Relaxed crystal structures

NaAgIn2Se4 (I-4), relaxed in r2SCAN+rVV10:
{"group": "I-4", "cell": {"a": 6.344, "c": 11.431}, "sites": [["Na", "2a", 0, 0, 0], ["Ag", "2c", 0, 0.5, 0.25], ["In", "2b", 0, 0, 0.5], ["In", "2d", 0, 0.5, 0.75], ["Se", "8g", 0.2318, 0.2414, 0.6293]]}

Li2InGaS4 (Pc), relaxed in r2SCAN+rVV10:
{"group": "Pn", "cell": {"a": 7.929, "b": 6.704, "c": 6.36, "beta": 89.77}, "sites": [["Li", "2a", 0.624, 0.8298, 0], ["Li", "2a", 0.3772, 0.6595, 0.496], ["In", "2a", 0.1291, 0.8272, 0.0003], ["Ga", "2a", 0.877, 0.6724, 0.5007], ["S", "2a", 0.1174, 0.8256, 0.3897], ["S", "2a", 0.8712, 0.6751, 0.8591], ["S", "2a", 0.6386, 0.823, 0.3793], ["S", "2a", 0.3818, 0.6466, 0.8775]]}

Li2InAlS4 (Pc), relaxed in r2SCAN+rVV10:
{"group": "Pn", "cell": {"a": 7.928, "b": 6.689, "c": 6.347, "beta": 89.74}, "sites": [["Li", "2a", 0.624, 0.8293, 0], ["Li", "2a", 0.3771, 0.6596, 0.4957], ["In", "2a", 0.129, 0.8273, 0.0006], ["Al", "2a", 0.877, 0.6725, 0.5006], ["S", "2a", 0.1155, 0.8239, 0.3907], ["S", "2a", 0.8719, 0.6759, 0.8561], ["S", "2a", 0.6405, 0.8218, 0.3809], ["S", "2a", 0.381, 0.6444, 0.8788]]}

K2InAlS4 (I-4), relaxed in r2SCAN+rVV10:
{"group": "I-4", "cell": {"a": 7.038, "c": 8.46}, "sites": [["K", "2a", 0, 0, 0], ["K", "2c", 0, 0.5, 0.25], ["In", "2b", 0, 0, 0.5], ["Al", "2d", 0, 0.5, 0.75], ["S", "8g", 0.1656, 0.2658, 0.6306]]}

LiMg2InS4 (Pmn21), relaxed in r2SCAN+rVV10:
{"group": "Pmn2_1", "cell": {"a": 8.052, "b": 6.924, "c": 6.473}, "sites": [["Mg", "4b", 0.2511, 0.3323, 0], ["Li", "2a", 0, 0.8351, -0.0014], ["In", "2a", 0, 0.1678, 0.5014], ["S", "4b", 0.2525, 0.3335, 0.3785], ["S", "2a", 0, 0.8324, 0.3745], ["S", "2a", 0, 0.1687, 0.8833]]}

Li5In2Al3S10 (C222), relaxed in r2SCAN+rVV10:
{"group": "C222", "cell": {"a": 26.438, "b": 5.543, "c": 5.642}, "sites": [["Al", "2a", 0, 0, 0], ["Li", "2c", 0.5, 0, 0.5], ["In", "4e", 0.6003, 0, 0], ["Li", "4f", 0.1026, 0, 0.5], ["Al", "4f", 0.7025, 0, 0.5], ["Li", "4e", 0.2026, 0, 0], ["S", "8l", 0.0477, 0.2285, 0.2441], ["S", "8l", 0.155, 0.2613, 0.7355], ["S", "4k", 0.25, 0.25, 0.2743]]}

Li2InAlS4 (P-42m), relaxed in r2SCAN+rVV10:
{"group": "P-42m", "cell": {"a": 5.393, "c": 5.722}, "sites": [["Al", "1a", 0, 0, 0], ["In", "1d", 0.5, 0.5, 0], ["Li", "2f", 0.5, 0, 0.5], ["S", "4n", 0.2334, 0.2334, 0.2451]]}

LiMg2InS4 (I-4), relaxed in r2SCAN+rVV10:
{"group": "I-4", "cell": {"a": 5.634, "c": 11.321}, "sites": [["Mg", "2a", 0, 0, 0], ["Li", "2c", 0, 0.5, 0.25], ["In", "2b", 0, 0, 0.5], ["Mg", "2d", 0, 0.5, 0.75], ["S", "8g", 0.2535, 0.2503, 0.6274]]}
